Relaxed structures: Pm-3m TbZn(100) on P4/nmm ZrSiS(001)

5 cells of TbZn(100) on 5 of ZrSiS(001), with [01-2] along [120]; the film is strained by −0.1% and −0.1% in the plane and +0.1% along its normal. The learned potential PET-MAD placed the film on the substrate, for up to three pairs of terminations. DFT then relaxed up to 6 Å on each side of the interface, with the rest of the substrate held and the rest of the film rigid, and the same atoms of each slab alone.

The interface (20 S, 20 Si, 20 Tb, 20 Zn and 20 Zr atoms), relaxed in r2SCAN+rVV10:
100
Lattice="3.5438 7.0876 0 -7.0876 3.5438 0 0 0 43.2" pbc="T T F"
S -5.315 3.546 7.166
S -1.771 3.546 7.166
S 1.773 3.546 7.166
S -1.771 7.09 7.166
S 1.773 7.09 7.166
Zr -3.542 1.774 8.121
Zr 0.002 1.774 8.121
Zr -3.542 5.317 8.121
Zr 0.002 5.317 8.121
Zr -3.542 8.861 8.121
Si -0.002 0.001 10.283
Si -1.772 1.772 10.283
Si -3.546 3.545 10.283
Si -0.002 3.545 10.283
Si -5.316 5.316 10.283
Si -1.772 5.316 10.283
Si 1.772 5.316 10.283
Si -3.546 7.088 10.283
Si -0.002 7.088 10.283
Si -1.772 8.859 10.283
Zr -5.316 3.544 12.444
Zr -1.772 3.544 12.444
Zr 1.772 3.544 12.444
Zr -1.772 7.088 12.444
Zr 1.772 7.088 12.444
S -3.544 1.772 13.328
S 0 1.772 13.328
S -3.544 5.316 13.328
S 0 5.316 13.328
S -3.544 8.86 13.328
S -5.316 3.544 15.31
S -1.772 3.544 15.31
S 1.772 3.544 15.31
S -1.772 7.088 15.31
S 1.772 7.088 15.31
Zr -3.544 1.772 16.194
Zr 0 1.772 16.194
Zr -3.544 5.316 16.194
Zr 0 5.316 16.194
Zr -3.544 8.86 16.194
Si -1.771 1.773 18.383
Si -7.081 3.546 18.389
Si -3.549 3.544 18.387
Si 0.004 3.536 18.374
Si -5.314 5.311 18.387
Si -1.78 5.315 18.376
Si 1.783 5.322 18.376
Si -3.542 7.09 18.383
Si -0.002 7.099 18.378
Si -1.772 8.866 18.389
Zr -1.762 3.544 20.498
Zr 1.776 3.555 20.498
Zr -1.772 7.083 20.506
Zr 1.767 7.092 20.506
Zr -5.314 3.546 20.552
S 0.001 5.315 21.473
S 0.061 1.787 21.632
S -3.536 5.265 21.624
S -3.547 8.918 21.645
S -0.049 8.864 21.636
Tb -2.845 3.414 23.821
Tb -5.117 6.023 23.822
Tb 2.908 7.293 23.84
Tb -1.909 8.234 23.838
Tb 0.035 5.363 24.106
Zn -0.414 2.789 25.579
Zn -5.276 3.59 25.562
Zn -2.54 5.804 25.578
Zn 0.481 7.937 25.591
Zn -4.481 8.452 25.594
Tb 0.034 5.365 27.343
Tb -0.658 0.362 27.364
Tb -2.81 3.274 27.362
Tb -4.964 6.056 27.361
Tb -2.052 8.209 27.365
Zn -0.318 2.882 29.081
Zn -5.279 3.59 29.081
Zn -2.444 5.717 29.081
Zn 0.391 7.843 29.081
Zn -4.57 8.552 29.081
Tb -0.672 0.401 30.856
Tb -2.798 3.236 30.856
Tb 0.037 5.362 30.856
Tb -4.925 6.071 30.856
Tb -2.09 8.197 30.856
Zn -0.314 2.883 32.624
Zn -5.276 3.592 32.624
Zn -2.441 5.718 32.624
Zn 0.394 7.845 32.624
Zn -4.567 8.553 32.624
Tb -0.673 0.396 34.419
Tb -2.799 3.231 34.419
Tb 0.036 5.357 34.419
Tb -4.925 6.066 34.419
Tb -2.09 8.192 34.419
Zn -0.316 2.877 36.029
Zn -5.277 3.586 36.029
Zn -2.442 5.712 36.029
Zn 0.393 7.839 36.029
Zn -4.568 8.547 36.029

The strained slab of Pm-3m TbZn(100) alone (20 Tb and 20 Zn atoms), relaxed in r2SCAN+rVV10:
40
Lattice="3.5438 7.0876 0 -7.0876 3.5438 0 0 0 25.6" pbc="T T F"
Tb -0.657 0.428 6.837
Tb -2.783 3.263 6.837
Tb 0.052 5.389 6.837
Tb -4.91 6.098 6.837
Tb -2.074 8.224 6.837
Zn -0.303 2.908 8.419
Zn -5.264 3.617 8.419
Zn -2.429 5.743 8.419
Zn 0.406 7.87 8.419
Zn -4.555 8.579 8.419
Tb -0.657 0.428 10.216
Tb -2.783 3.263 10.216
Tb 0.051 5.389 10.216
Tb -4.91 6.098 10.216
Tb -2.075 8.224 10.216
Zn -0.303 2.908 11.951
Zn -5.265 3.617 11.951
Zn -2.429 5.743 11.951
Zn 0.406 7.87 11.951
Zn -4.556 8.578 11.951
Tb -0.658 0.428 13.726
Tb -2.784 3.263 13.726
Tb 0.051 5.389 13.726
Tb -4.91 6.098 13.726
Tb -2.075 8.224 13.726
Zn -0.3 2.91 15.493
Zn -5.261 3.619 15.493
Zn -2.426 5.745 15.493
Zn 0.409 7.871 15.493
Zn -4.553 8.58 15.493
Tb -0.658 0.422 17.288
Tb -2.784 3.258 17.288
Tb 0.051 5.384 17.288
Tb -4.911 6.093 17.288
Tb -2.076 8.219 17.288
Zn -0.301 2.904 18.898
Zn -5.262 3.613 18.898
Zn -2.427 5.739 18.898
Zn 0.408 7.865 18.898
Zn -4.554 8.574 18.898

The interface (20 S, 20 Si, 20 Tb, 20 Zn and 20 Zr atoms), relaxed in r2SCAN+rVV10:
100
Lattice="3.5438 7.0876 0 -7.0876 3.5438 0 0 0 43.2" pbc="T T F"
S -5.315 3.546 7.404
S -1.771 3.546 7.404
S 1.773 3.546 7.404
S -1.771 7.09 7.404
S 1.773 7.09 7.404
Zr -3.542 1.774 8.36
Zr 0.002 1.774 8.36
Zr -3.542 5.317 8.36
Zr 0.002 5.317 8.36
Zr -3.542 8.861 8.36
Si -0.002 0.001 10.521
Si -1.772 1.772 10.522
Si -3.546 3.545 10.521
Si -0.002 3.545 10.521
Si -5.316 5.316 10.522
Si -1.772 5.316 10.522
Si 1.772 5.316 10.522
Si -3.546 7.088 10.521
Si -0.002 7.088 10.521
Si -1.772 8.859 10.522
Zr -5.316 3.544 12.683
Zr -1.772 3.544 12.683
Zr 1.772 3.544 12.683
Zr -1.772 7.088 12.683
Zr 1.772 7.088 12.683
S -3.544 1.772 13.566
S 0 1.772 13.566
S -3.544 5.316 13.566
S 0 5.316 13.566
S -3.544 8.86 13.566
S -5.316 3.544 15.549
S -1.772 3.544 15.549
S 1.772 3.544 15.549
S -1.772 7.088 15.549
S 1.772 7.088 15.549
Zr -3.544 1.772 16.433
Zr 0 1.772 16.433
Zr -3.544 5.316 16.433
Zr 0 5.316 16.433
Zr -3.544 8.86 16.433
Si -1.763 1.772 18.61
Si -7.084 3.545 18.618
Si -3.542 3.548 18.617
Si 0.004 3.54 18.623
Si -5.314 5.313 18.62
Si -1.77 5.308 18.623
Si 1.773 5.309 18.619
Si -3.543 7.08 18.617
Si 0.002 7.08 18.611
Si -1.774 8.86 18.61
Zr -5.315 3.543 20.768
Zr -1.765 3.539 20.765
Zr -5.306 7.061 20.768
Zr -1.782 7.083 20.756
Zr 1.774 7.088 20.754
S -3.519 1.762 21.57
S -3.562 8.855 21.738
S 0.012 1.75 21.834
S 0.002 5.314 21.785
S -3.536 5.328 21.878
Zn 0.698 3.605 23.55
Zn -0.637 6.868 23.64
Zn -2.315 9.206 23.641
Zn -1.969 1.604 23.725
Zn -3.739 3.658 23.661
Tb -3.439 6.663 24.622
Tb -6.283 4.654 25.134
Tb 1.602 5.977 25.34
Tb -1.395 3.926 25.601
Tb -0.529 8.818 25.752
Zn -3.898 4.534 26.995
Zn -1.485 1.331 27.149
Zn 1.328 3.459 27.12
Zn -3.137 9.162 27.08
Zn -0.982 6.334 27.198
Tb -1.273 3.882 28.88
Tb -6.234 4.59 28.88
Tb 1.562 6.008 28.88
Tb -3.399 6.717 28.88
Tb -0.564 8.843 28.88
Zn -1.627 1.401 30.655
Zn 1.208 3.527 30.655
Zn -3.753 4.236 30.655
Zn -0.918 6.362 30.655
Zn -3.045 9.197 30.655
Tb -1.272 3.88 32.42
Tb -6.233 4.589 32.42
Tb 1.563 6.006 32.42
Tb -3.398 6.715 32.42
Tb -0.563 8.841 32.42
Zn -1.626 1.399 34.264
Zn 1.209 3.526 34.264
Zn -3.752 4.234 34.264
Zn -0.917 6.361 34.264
Zn -3.044 9.196 34.264
Tb -1.272 3.875 35.903
Tb -6.233 4.583 35.903
Tb 1.563 6.001 35.903
Tb -3.398 6.71 35.903
Tb -0.563 8.836 35.903

The strained slab of Pm-3m TbZn(100) alone (20 Tb and 20 Zn atoms), relaxed in r2SCAN+rVV10:
40
Lattice="3.5438 7.0876 0 -7.0876 3.5438 0 0 0 25.6" pbc="T T F"
Zn -1.598 1.394 6.669
Zn 1.234 3.531 6.668
Zn -3.708 4.219 6.667
Zn -0.881 6.338 6.67
Zn -3.02 9.187 6.665
Tb -1.24 3.868 8.345
Tb -6.198 4.581 8.335
Tb 1.597 6.001 8.343
Tb -3.368 6.705 8.336
Tb -0.537 8.829 8.338
Zn -1.596 1.391 10.135
Zn 1.242 3.516 10.136
Zn -3.722 4.224 10.134
Zn -0.887 6.353 10.135
Zn -3.012 9.187 10.134
Tb -1.241 3.871 11.881
Tb -6.203 4.58 11.881
Tb 1.594 5.997 11.881
Tb -3.368 6.706 11.881
Tb -0.533 8.832 11.881
Zn -1.596 1.391 13.656
Zn 1.239 3.517 13.656
Zn -3.722 4.226 13.656
Zn -0.887 6.352 13.656
Zn -3.013 9.187 13.656
Tb -1.24 3.87 15.421
Tb -6.202 4.579 15.421
Tb 1.595 5.996 15.421
Tb -3.367 6.705 15.421
Tb -0.532 8.831 15.421
Zn -1.595 1.389 17.265
Zn 1.24 3.515 17.265
Zn -3.721 4.224 17.265
Zn -0.886 6.35 17.265
Zn -3.012 9.185 17.265
Tb -1.241 3.864 18.904
Tb -6.202 4.573 18.904
Tb 1.594 5.99 18.904
Tb -3.367 6.699 18.904
Tb -0.532 8.825 18.904
